Relaxed structures from a DFT study of the aqueous oxidation of the Ge-Si bond of Ge(SiH3)(OH)2-SiH3 (a cluster model of SiGe) by Cl2; 3 further explicit waters, one-step oxidation

They can include metastable forms and fragments. Learned potentials proposed many of the starting structures.

The reactants' complex (2 Cl, 1 Ge, 14 H, 5 O and 2 Si atoms, singlet), relaxed in B3LYP-D4 in a continuum of water:
24
pbc="F F F"
O 1.597 1.22 -0.805
Ge 0.693 0.332 0.521
O -1.028 0.178 -0.109
Si 0.47 1.723 2.471
Si 1.694 -1.855 0.528
Cl -2.199 -1.41 1.365
Cl -3.153 -2.761 2.626
O 1.355 -0.07 -3.214
O -2.716 2.306 0.309
O -1.065 -1.091 -2.47
H 1.359 2.16 -0.863
H -1.077 -0.311 -0.981
H 1.73 1.65 3.25
H 0.219 3.118 2.034
H -0.663 1.22 3.282
H 1.237 -2.584 1.735
H 1.265 -2.576 -0.695
H 3.17 -1.712 0.549
H 2.083 -0.706 -3.277
H 1.518 0.426 -2.375
H -3.184 2.078 1.126
H -2.135 1.529 0.133
H -0.997 -2.048 -2.334
H -0.175 -0.813 -2.809

The products' complex (2 Cl, 1 Ge, 14 H, 5 O and 2 Si atoms, singlet), relaxed in B3LYP-D4 in a continuum of water:
24
pbc="F F F"
O 0.838 -0.694 0.812
Ge -0.361 -1.549 -0.229
O -1.518 -0.288 -0.766
Si 0.673 -2.733 -2.034
Si 1.051 -0.509 2.45
Cl -1.471 -2.826 1.182
Cl -1.421 3.857 0.068
O -2.561 1.16 1.193
O -0.312 1.799 -1.74
O 2.018 1.179 -0.917
H -2.116 0.949 2.029
H -1.951 0.202 0.001
H 1.636 -3.667 -1.412
H 1.339 -1.714 -2.874
H -0.407 -3.44 -2.756
H -0.189 0.013 3.076
H 2.152 0.465 2.617
H 1.414 -1.802 3.076
H -2.217 2.052 0.939
H 0.663 1.621 -1.438
H -0.82 0.96 -1.458
H -0.677 2.549 -1.148
H 2.472 1.893 -0.442
H 1.764 0.524 -0.229

A reactant or product on its own (1 Cl, 3 H and 1 Si atoms, singlet), relaxed in B3LYP-D4 in a continuum of water:
5
pbc="F F F"
Si 0.139 -0.053 -0.041
Cl -1.748 0.661 0.515
H 0.521 0.638 -1.29
H 1.072 0.264 1.06
H 0.016 -1.511 -0.244
